Relaxed structures: C2/c Nb2O5(100) on Cmc21 Mg2PN3(100)

1 cell of Nb2O5(100) on 1 of Mg2PN3(100), with [010] along [001]; the film is strained by +1.7% and −3.7% in the plane and +0.8% along its normal. The learned potential PET-MAD placed the film on the substrate, for up to three pairs of terminations. DFT then relaxed up to 6 Å on each side of the interface, with the rest of the substrate held and the rest of the film rigid, and the same atoms of each slab alone.

The interface (16 Mg, 24 N, 12 Nb, 30 O and 8 P atoms), relaxed in r2SCAN+rVV10:
90
Lattice="4.6866 0 0 0 5.6369 0 0 0 50.4" pbc="T T F"
Mg 2.381 1.897 6.942
Mg 0.037 3.744 6.943
N 4.471 1.73 7.046
N 2.129 3.909 7.047
N 1.771 0.615 8.437
P 0.104 0.933 8.413
P 2.447 4.706 8.414
N 4.113 5.025 8.438
N 4.456 1.713 9.802
N 2.111 3.925 9.802
Mg 2.335 1.876 10.03
Mg 4.677 3.761 10.029
Mg 4.679 0.936 11.704
Mg 2.336 4.701 11.704
N 2.107 1.11 11.926
N 4.45 4.527 11.926
P 2.444 1.905 13.289
N 4.107 2.199 13.289
N 1.763 3.438 13.289
P 0.101 3.732 13.289
N 2.107 1.11 14.652
N 4.45 4.527 14.652
Mg 4.679 0.936 14.875
Mg 2.336 4.701 14.875
Mg 2.336 1.882 16.554
Mg 4.679 3.755 16.554
N 4.45 1.709 16.776
N 2.107 3.928 16.776
N 1.763 0.62 18.139
P 0.101 0.913 18.139
P 2.444 4.724 18.139
N 4.107 5.017 18.139
N 4.45 1.709 19.502
N 2.107 3.928 19.502
Mg 2.333 1.883 19.719
Mg 4.676 3.755 19.726
Mg 4.672 0.934 21.419
Mg 2.338 4.706 21.402
N 2.11 1.11 21.616
N 4.44 4.521 21.639
P 2.426 1.917 22.978
N 4.095 2.189 23.021
N 1.779 3.448 22.964
P 0.118 3.714 22.99
N 2.023 1.117 24.32
N 4.538 4.527 24.359
Mg 4.624 0.982 24.646
Mg 2.288 4.705 24.622
O 2.703 3.306 25.996
O 3.497 0.227 26.185
O 0.373 2.313 26.369
Nb 2.206 1.546 26.523
Nb 4.484 4.164 26.562
O 1.168 5.4 26.682
O 2.726 1.649 28.356
O 3.797 4.303 28.359
O 0.604 0.692 29.689
O 1.196 3.522 29.729
Nb 2.106 2.012 30.114
Nb 4.359 4.829 30.09
O 2.891 0.126 30.945
O 3.58 2.943 30.959
O 1.22 1.857 32.016
O 0.555 4.677 32.014
Nb 4.455 2.786 32.874
Nb 2.004 5.604 32.876
O 3.481 1.328 33.267
O 2.981 4.148 33.27
O 1.301 0.429 34.597
O 0.473 3.245 34.596
O 2.983 2.353 35.923
O 3.478 5.17 35.923
Nb 2.003 0.899 36.314
Nb 4.458 3.716 36.314
O 0.554 1.828 37.176
O 1.218 4.649 37.177
O 2.899 0.727 38.227
O 3.563 3.543 38.229
Nb 4.358 1.659 39.081
Nb 2.105 4.479 39.082
O 0.637 0.198 39.496
O 1.135 3.018 39.493
O 3.629 2.066 40.81
O 2.826 4.882 40.815
O 1.003 0.813 42.509
O 0.754 3.633 42.511
Nb 4.239 2.187 42.587
Nb 2.21 5.005 42.59
O 3.393 0.545 43.447
O 3.052 3.362 43.442

The strained slab of C2/c Nb2O5(100) alone (12 Nb and 30 O atoms), relaxed in r2SCAN+rVV10:
42
Lattice="4.6866 0 0 0 5.6369 0 0 0 30.72" pbc="T T F"
O 3.399 0.32 6.52
O 3.017 3.138 6.518
Nb 2.192 1.455 7.368
Nb 4.222 4.274 7.366
O 0.998 0.018 7.475
O 0.732 2.837 7.473
O 2.817 1.59 9.148
O 3.597 4.409 9.147
O 0.618 0.647 10.461
O 1.109 3.465 10.461
Nb 2.083 1.996 10.866
Nb 4.331 4.815 10.865
O 2.882 0.124 11.727
O 3.531 2.943 11.727
O 1.197 1.846 12.783
O 0.533 4.667 12.781
Nb 4.433 2.775 13.641
Nb 1.981 5.593 13.642
O 3.458 1.318 14.034
O 2.958 4.137 14.037
O 1.278 0.419 15.363
O 0.451 3.235 15.363
O 2.96 2.342 16.69
O 3.455 5.159 16.689
Nb 1.98 0.888 17.081
Nb 4.435 3.706 17.081
O 0.531 1.817 17.942
O 1.196 4.639 17.944
O 2.876 0.716 18.994
O 3.54 3.532 18.996
Nb 4.336 1.649 19.848
Nb 2.082 4.468 19.849
O 0.615 0.188 20.263
O 1.113 3.008 20.26
O 3.606 2.055 21.576
O 2.803 4.872 21.581
O 0.98 0.802 23.275
O 0.731 3.622 23.277
Nb 4.216 2.176 23.353
Nb 2.187 4.994 23.357
O 3.37 0.534 24.213
O 3.029 3.352 24.208
